Relaxed structures: Fm-3m Au(100) on R-3m ScAlCO(10-11)

8 cells of Au(100) on 2 of ScAlCO(10-11), with [01-3] along [1-210]; the film is strained by +1.1% and −3.8% in the plane and +2.0% along its normal. The learned potential PET-MAD placed the film on the substrate, for up to three pairs of terminations. DFT then relaxed up to 6 Å on each side of the interface, with the rest of the substrate held and the rest of the film rigid, and the same atoms of each slab alone.

The interface (Al32Au48C32O32Sc32), relaxed in r2SCAN+rVV10:
176
Lattice="6.5369 0 0 -1.6342 10.0606 0 0 0 48" pbc="T T F"
Sc 3.308 2.546 6.869
O 1.746 7.236 7.343
O 4.786 7.234 7.338
Al 1.696 5.515 7.73
Al 4.864 5.517 7.734
C 4.78 1.399 7.876
C 1.744 1.705 7.864
Sc 3.26 8.502 8.086
Sc -0.014 7.917 8.239
C 3.288 4.583 8.302
C 0.009 4.989 8.428
Al 0.042 1.069 8.552
Al 3.193 0.924 8.934
O 5.023 9.305 8.958
O 1.52 9.19 9.093
Sc 4.918 3.147 9.491
Sc 1.615 3.219 9.465
O 3.327 7.398 10.032
O -0.069 7.387 10.238
Al -0.022 5.569 10.329
Al 3.302 5.568 10.278
C 0 1.947 10.577
C 3.264 1.983 10.655
Sc 4.912 8.638 10.921
Sc 1.652 8.354 10.959
C 1.651 4.982 11.242
C 4.896 4.895 11.26
Al 1.636 1.333 11.62
Al 4.896 1.329 11.621
O 0.032 9.576 11.814
O 3.238 9.564 11.79
Sc 0 3.57 12.344
Sc 3.268 3.57 12.344
O 1.634 7.649 12.907
O 4.903 7.649 12.907
Al 1.634 5.825 13.079
Al 4.903 5.825 13.079
C 1.634 2.202 13.42
C 4.903 2.202 13.42
Sc 0 8.733 13.753
Sc 3.268 8.733 13.753
C 0 5.204 14.085
C 3.268 5.204 14.085
Al 0 1.581 14.427
Al 3.268 1.581 14.427
O 1.634 9.817 14.598
O 4.903 9.817 14.598
Sc 1.634 3.836 15.162
Sc 4.903 3.836 15.162
O 0 7.915 15.725
O 3.269 7.915 15.725
Al 0 6.091 15.897
Al 3.268 6.091 15.897
C 0 2.468 16.238
C 3.268 2.468 16.238
Sc 1.634 8.999 16.571
Sc 4.903 8.999 16.571
C 1.634 5.469 16.904
C 4.903 5.469 16.904
Al 1.634 1.846 17.245
Al 4.903 1.846 17.245
O 1.634 0.022 17.417
O 4.903 0.022 17.417
Sc 0 4.101 17.98
Sc 3.269 4.101 17.98
O 1.634 8.18 18.544
O 4.903 8.18 18.544
Al 1.634 6.356 18.715
Al 4.903 6.356 18.715
C 1.634 2.733 19.057
C 4.903 2.733 19.057
Sc 0 9.264 19.389
Sc 3.268 9.264 19.389
C 0 5.734 19.722
C 3.268 5.734 19.722
Al 0 2.112 20.063
Al 3.268 2.112 20.063
O 0 0.288 20.235
O 3.268 0.288 20.235
Sc 1.634 4.367 20.798
Sc 4.903 4.367 20.798
O 0 8.446 21.362
O 3.268 8.446 21.362
Al 0 6.622 21.534
Al 3.268 6.622 21.534
C 0 2.999 21.875
C 3.268 2.999 21.875
Sc 1.634 9.53 22.207
Sc 4.903 9.53 22.207
C 1.634 6 22.54
C 4.903 6 22.54
Al 1.634 2.377 22.881
Al 4.903 2.377 22.881
O 1.634 0.553 23.053
O 4.903 0.553 23.053
Sc -0.002 4.634 23.621
Sc 3.272 4.644 23.604
O 1.632 8.707 24.156
O 4.914 8.705 24.163
Al 1.636 6.897 24.341
Al 4.908 6.894 24.345
C 1.623 3.267 24.704
C 4.903 3.282 24.701
Sc 3.277 9.799 25.034
Sc 0.006 9.852 25.035
C 0.006 6.224 25.335
C 3.268 6.234 25.357
Al -0.014 2.627 25.712
Al 3.266 2.624 25.655
O -0.011 0.813 25.839
O 3.296 0.825 25.825
Sc 1.645 4.891 26.41
Sc 4.882 4.914 26.437
O 0.07 8.934 26.873
O 3.257 8.934 26.906
Al 0.024 7.182 27.08
Al 3.289 7.167 27.148
C 3.261 3.472 27.489
C -0.016 3.673 27.547
Sc 3.284 0.022 27.867
Sc 4.926 9.888 27.883
C 4.97 6.611 28.105
O 1.578 1.065 28.16
C 1.614 6.601 28.161
O 4.995 1.066 28.317
Al 1.604 2.805 28.412
Al 4.908 2.829 28.418
Au 2.943 5.113 29.047
Sc -0.018 5.341 29.184
Au 1.86 7.879 29.866
Au 4.602 7.174 30.163
Au -0.299 9.306 30.569
Au 0.455 2.793 30.731
Au 3.604 10.038 30.74
Au 2.87 1.484 30.82
Au 4.435 3.784 30.759
Au 3.29 5.898 32.34
Au 0.705 7.026 32.419
Au 4.629 8.286 32.716
Au 1.838 9.491 32.715
Au 0.881 0.834 32.836
Au 4.861 2.004 32.836
Au 2.217 3.431 32.777
Au -0.48 4.64 32.766
Au 2.663 7.677 34.722
Au 5.516 0.114 34.827
Au 2.879 1.416 34.811
Au 0.224 2.71 34.844
Au 4.085 3.975 34.802
Au 1.439 5.253 34.758
Au 5.301 6.468 34.76
Au 0.027 8.935 34.802
Au 0.929 0.793 36.878
Au 4.811 2.05 36.878
Au 2.155 3.308 36.878
Au -0.501 4.565 36.878
Au 3.381 5.823 36.878
Au 0.725 7.081 36.878
Au 4.606 8.338 36.878
Au 1.951 9.596 36.878
Au 5.52 0.156 38.99
Au 2.865 1.414 38.99
Au 0.209 2.671 38.99
Au 4.091 3.929 38.99
Au 1.435 5.186 38.99
Au 5.316 6.444 38.99
Au 2.661 7.702 38.99
Au 0.005 8.959 38.99
Au 0.925 0.785 41.085
Au 4.806 2.043 41.085
Au 2.151 3.3 41.085
Au -0.505 4.558 41.085
Au 3.376 5.816 41.085
Au 0.721 7.073 41.085
Au 4.602 8.331 41.085
Au 1.946 9.588 41.085

The strained slab of Fm-3m Au(100) alone (Au48), relaxed in r2SCAN+rVV10:
48
Lattice="6.5369 0 0 -1.6342 10.0606 0 0 0 24" pbc="T T F"
Au 5.529 0.155 6.802
Au 2.873 1.412 6.802
Au 0.217 2.67 6.802
Au 4.099 3.928 6.802
Au 1.443 5.185 6.802
Au 5.324 6.443 6.802
Au 2.669 7.7 6.802
Au 0.013 8.958 6.802
Au 0.932 0.784 8.87
Au 4.813 2.041 8.87
Au 2.157 3.299 8.87
Au -0.498 4.556 8.87
Au 3.383 5.814 8.87
Au 0.728 7.072 8.87
Au 4.609 8.329 8.87
Au 1.953 9.587 8.87
Au 5.529 0.156 10.95
Au 2.873 1.413 10.95
Au 0.217 2.671 10.95
Au 4.099 3.929 10.95
Au 1.443 5.186 10.95
Au 5.324 6.444 10.95
Au 2.669 7.701 10.95
Au 0.013 8.959 10.95
Au 0.933 0.785 13.049
Au 4.815 2.043 13.049
Au 2.159 3.301 13.049
Au -0.496 4.558 13.049
Au 3.385 5.816 13.049
Au 0.729 7.073 13.049
Au 4.611 8.331 13.049
Au 1.955 9.588 13.049
Au 5.525 0.149 15.16
Au 2.869 1.406 15.16
Au 0.213 2.664 15.16
Au 4.095 3.921 15.16
Au 1.439 5.179 15.16
Au 5.32 6.437 15.16
Au 2.665 7.694 15.16
Au 0.009 8.952 15.16
Au 0.929 0.778 17.255
Au 4.81 2.036 17.255
Au 2.155 3.293 17.255
Au -0.501 4.551 17.255
Au 3.38 5.808 17.255
Au 0.725 7.066 17.255
Au 4.606 8.323 17.255
Au 1.95 9.581 17.255
